Relaxed structures from a DFT study of these cases:
- a parallel bilayer of MoS2 in AbA BcB stacking; at -4% biaxial strain, sites lettered from the bottom, anions in capitals
- a parallel bilayer of MoS2 midway between AbA BcB and AbA CaC stacking; at -4% biaxial strain, sites lettered from the bottom, anions in capitals
- a parallel bilayer of MoS2 in AbA AbA stacking; at -4% biaxial strain, sites lettered from the bottom, anions in capitals
- a parallel bilayer of MoS2 sliding from AbA BcB to AbA CaC stacking; at -4% biaxial strain, sites lettered from the bottom, anions in capitals
- a parallel bilayer of MoS2 with its upper layer shifted 1/6 of the cell's long diagonal from AbA AbA stacking; at -4% biaxial strain, sites lettered from the bottom, anions in capitals
- a parallel bilayer of MoS2 with its upper layer shifted 5/12 of the cell's long diagonal from AbA AbA stacking; at -4% biaxial strain, sites lettered from the bottom, anions in capitals

They can include metastable forms, forms that only their symmetry keeps from distorting, and reference structures, such as a clean host or a free molecule. Many lattices were held, and may come from another functional.

A free-standing sheet (2 Mo and 4 S atoms), relaxed in r2SCAN+rVV10:
6
Lattice="2.6365 -1.5222 0 2.6365 1.5222 0 0 0 24" pbc="T T F"
S 0 0 6.942
Mo 1.758 0 8.545
S 0 0 10.148
S 0 0 13.852
Mo 1.758 0 15.455
S 0 0 17.058

A free-standing sheet (2 Mo and 4 S atoms), relaxed in r2SCAN+rVV10 with the layers' lateral shift held:
6
Lattice="2.6365 -1.5222 0 2.6365 1.5222 0 0 0 24" pbc="T T F"
S 0.002 0 7.055
Mo 1.758 0 8.658
S 5.27 0 10.261
S 0.881 0 13.739
Mo 2.636 0 15.342
S 0.877 0 16.945

A free-standing sheet (2 Mo and 4 S atoms), relaxed in r2SCAN+rVV10:
6
Lattice="2.6365 -1.5222 0 2.6365 1.5222 0 0 0 24" pbc="T T F"
S 0 0 7.208
Mo 1.758 0 8.81
S 0 0 10.414
S 1.758 0 13.587
Mo 3.515 0 15.189
S 1.758 0 16.792

A free-standing sheet (2 Mo and 4 S atoms), relaxed in r2SCAN+rVV10 with the layers' lateral shift held:
6
Lattice="2.6365 -1.5222 0 2.6365 1.5222 0 0 0 24" pbc="T T F"
S 5.272 0 7.183
Mo 1.758 0 8.785
S 0.001 0 10.388
S 2.196 0 13.612
Mo 3.955 0 15.214
S 2.198 0 16.817

A free-standing sheet (2 Mo and 4 S atoms), relaxed in r2SCAN+rVV10 with the layers' lateral shift held:
6
Lattice="2.6365 -1.5222 0 2.6365 1.5222 0 0 0 24" pbc="T T F"
S 0 0 7.163
Mo 1.758 0 8.765
S 0 0 10.368
S 2.637 0 13.632
Mo 4.394 0 15.235
S 2.636 0 16.837

A free-standing sheet (1 Mo and 2 S atoms), relaxed in r2SCAN+rVV10:
3
Lattice="2.6365 -1.5222 0 2.6365 1.5222 0 0 0 24" pbc="T T F"
S 0 0 10.398
Mo 1.758 0 12
S 0 0 13.602

A free-standing sheet (1 Mo and 2 S atoms), relaxed in r2SCAN+rVV10:
3
Lattice="2.618 -1.5222 0 2.618 1.5222 0 0 0 18" pbc="T T F"
S 5.235 0 7.394
Mo 1.747 0 9
S 5.235 0 10.606

A free-standing sheet (1 Mo and 2 S atoms), relaxed in r2SCAN+rVV10:
3
Lattice="2.6549 -1.5222 0 2.6549 1.5222 0 0 0 18" pbc="T T F"
S 0.001 0 7.402
Mo 1.769 0 9
S 0.001 0 10.598

A free-standing sheet (2 Mo and 4 S atoms), relaxed in rev-vdW-DF2:
6
Lattice="2.6298 -1.5183 0 2.6298 1.5183 0 0 0 24" pbc="T T F"
S 0 0 6.948
Mo 1.753 0 8.564
S 0 0 10.182
S 0 0 13.818
Mo 1.753 0 15.436
S 0 0 17.052

A free-standing sheet (2 Mo and 4 S atoms), relaxed in rev-vdW-DF2 with the layers' lateral shift held:
6
Lattice="2.6298 -1.5183 0 2.6298 1.5183 0 0 0 24" pbc="T T F"
S 0.002 0 7.056
Mo 1.753 0 8.672
S 5.257 0 10.29
S 0.879 0 13.71
Mo 2.63 0 15.327
S 0.875 0 16.944

A free-standing sheet (2 Mo and 4 S atoms), relaxed in rev-vdW-DF2:
6
Lattice="2.6298 -1.5183 0 2.6298 1.5183 0 0 0 24" pbc="T T F"
S 0 0 7.22
Mo 1.753 0 8.837
S 0 0 10.455
S 1.753 0 13.546
Mo 3.506 0 15.163
S 1.753 0 16.78

A free-standing sheet (2 Mo and 4 S atoms), relaxed in rev-vdW-DF2 with the layers' lateral shift held:
6
Lattice="2.6298 -1.5183 0 2.6298 1.5183 0 0 0 24" pbc="T T F"
S 5.258 0 7.193
Mo 1.753 0 8.809
S 0.001 0 10.427
S 2.191 0 13.573
Mo 3.945 0 15.191
S 2.192 0 16.808

A free-standing sheet (2 Mo and 4 S atoms), relaxed in rev-vdW-DF2 with the layers' lateral shift held:
6
Lattice="2.6298 -1.5183 0 2.6298 1.5183 0 0 0 24" pbc="T T F"
S 0 0 7.169
Mo 1.753 0 8.785
S 0 0 10.403
S 2.63 0 13.597
Mo 4.383 0 15.215
S 2.629 0 16.831

A free-standing sheet (1 Mo and 2 S atoms), relaxed in rev-vdW-DF2:
3
Lattice="2.6298 -1.5183 0 2.6298 1.5183 0 0 0 24" pbc="T T F"
S 0 0 10.384
Mo 1.753 0 12
S 0 0 13.616

A free-standing sheet (1 Mo and 2 S atoms), relaxed in rev-vdW-DF2:
3
Lattice="2.6114 -1.5183 0 2.6114 1.5183 0 0 0 18" pbc="T T F"
S 5.222 0 7.379
Mo 1.742 0 9
S 5.222 0 10.621

A free-standing sheet (1 Mo and 2 S atoms), relaxed in rev-vdW-DF2:
3
Lattice="2.6482 -1.5183 0 2.6482 1.5183 0 0 0 18" pbc="T T F"
S 0.001 0 7.388
Mo 1.764 0 9
S 0.001 0 10.612

A free-standing sheet (2 Mo and 4 S atoms), relaxed in optB86b-vdW:
6
Lattice="2.6281 -1.5173 0 2.6281 1.5173 0 0 0 24" pbc="T T F"
S 0 0 6.943
Mo 1.752 0 8.56
S 0 0 10.179
S 0 0 13.821
Mo 1.752 0 15.44
S 0 0 17.057

A free-standing sheet (2 Mo and 4 S atoms), relaxed in optB86b-vdW with the layers' lateral shift held:
6
Lattice="2.6281 -1.5173 0 2.6281 1.5173 0 0 0 24" pbc="T T F"
S 0.002 0 7.048
Mo 1.752 0 8.665
S 5.254 0 10.284
S 0.878 0 13.716
Mo 2.628 0 15.334
S 0.874 0 16.952

A free-standing sheet (2 Mo and 4 S atoms), relaxed in optB86b-vdW:
6
Lattice="2.6281 -1.5173 0 2.6281 1.5173 0 0 0 24" pbc="T T F"
S 0 0 7.213
Mo 1.752 0 8.829
S 0 0 10.448
S 1.752 0 13.552
Mo 3.504 0 15.17
S 1.752 0 16.787

A free-standing sheet (2 Mo and 4 S atoms), relaxed in optB86b-vdW with the layers' lateral shift held:
6
Lattice="2.6281 -1.5173 0 2.6281 1.5173 0 0 0 24" pbc="T T F"
S 5.255 0 7.183
Mo 1.752 0 8.799
S 0.001 0 10.418
S 2.189 0 13.582
Mo 3.942 0 15.2
S 2.191 0 16.818

A free-standing sheet (2 Mo and 4 S atoms), relaxed in optB86b-vdW with the layers' lateral shift held:
6
Lattice="2.6281 -1.5173 0 2.6281 1.5173 0 0 0 24" pbc="T T F"
S 0 0 7.158
Mo 1.752 0 8.775
S 0 0 10.394
S 2.628 0 13.606
Mo 4.38 0 15.225
S 2.628 0 16.842

A free-standing sheet (1 Mo and 2 S atoms), relaxed in optB86b-vdW:
3
Lattice="2.6281 -1.5173 0 2.6281 1.5173 0 0 0 24" pbc="T T F"
S 0 0 10.383
Mo 1.752 0 12
S 0 0 13.617

A free-standing sheet (1 Mo and 2 S atoms), relaxed in optB86b-vdW:
3
Lattice="2.6097 -1.5173 0 2.6097 1.5173 0 0 0 18" pbc="T T F"
S 5.219 0 7.379
Mo 1.741 0 9
S 5.219 0 10.621

A free-standing sheet (1 Mo and 2 S atoms), relaxed in optB86b-vdW:
3
Lattice="2.6465 -1.5173 0 2.6465 1.5173 0 0 0 18" pbc="T T F"
S 0.001 0 7.387
Mo 1.763 0 9
S 0.001 0 10.613

A free-standing sheet (2 Mo and 4 S atoms), relaxed in LDA:
6
Lattice="2.5942 -1.4978 0 2.5942 1.4978 0 0 0 24" pbc="T T F"
S 0 0 6.954
Mo 1.729 0 8.558
S 0 0 10.164
S 0 0 13.836
Mo 1.729 0 15.442
S 0 0 17.046

A free-standing sheet (2 Mo and 4 S atoms), relaxed in LDA with the layers' lateral shift held:
6
Lattice="2.5942 -1.4978 0 2.5942 1.4978 0 0 0 24" pbc="T T F"
S 0.002 0 7.088
Mo 1.73 0 8.692
S 5.187 0 10.298
S 0.866 0 13.702
Mo 2.594 0 15.308
S 0.863 0 16.912

A free-standing sheet (2 Mo and 4 S atoms), relaxed in LDA:
6
Lattice="2.5942 -1.4978 0 2.5942 1.4978 0 0 0 24" pbc="T T F"
S 0 0 7.303
Mo 1.729 0 8.906
S 0 0 10.512
S 1.729 0 13.488
Mo 3.459 0 15.093
S 1.729 0 16.698

A free-standing sheet (2 Mo and 4 S atoms), relaxed in LDA with the layers' lateral shift held:
6
Lattice="2.5942 -1.4978 0 2.5942 1.4978 0 0 0 24" pbc="T T F"
S 5.187 0 7.263
Mo 1.729 0 8.867
S 0.002 0 10.472
S 2.161 0 13.528
Mo 3.891 0 15.133
S 2.162 0 16.737

A free-standing sheet (2 Mo and 4 S atoms), relaxed in LDA with the layers' lateral shift held:
6
Lattice="2.5942 -1.4978 0 2.5942 1.4978 0 0 0 24" pbc="T T F"
S 5.188 0 7.23
Mo 1.729 0 8.834
S 0.001 0 10.44
S 2.595 0 13.56
Mo 4.324 0 15.166
S 2.594 0 16.77

A free-standing sheet (1 Mo and 2 S atoms), relaxed in LDA:
3
Lattice="2.5942 -1.4978 0 2.5942 1.4978 0 0 0 24" pbc="T T F"
S 0 0 10.396
Mo 1.729 0 12
S 0 0 13.604

A free-standing sheet (1 Mo and 2 S atoms), relaxed in LDA:
3
Lattice="2.5761 -1.4978 0 2.5761 1.4978 0 0 0 18" pbc="T T F"
S 5.151 0 7.392
Mo 1.719 0 9
S 5.151 0 10.608

A free-standing sheet (1 Mo and 2 S atoms), relaxed in LDA:
3
Lattice="2.6124 -1.4978 0 2.6124 1.4978 0 0 0 18" pbc="T T F"
S 0.001 0 7.4
Mo 1.74 0 9
S 0.001 0 10.6

A free-standing sheet (2 Mo and 4 S atoms), relaxed in r2SCAN+rVV10 with the layers' lateral shift held:
6
Lattice="2.6365 -1.5222 0 2.6365 1.5222 0 0 0 24" pbc="T T F"
S 2.636 1.519 7.12
Mo 1.758 0 8.722
S 2.637 -1.519 10.325
S 2.637 0.377 13.675
Mo 4.394 0.381 15.278
S 2.636 0.383 16.88
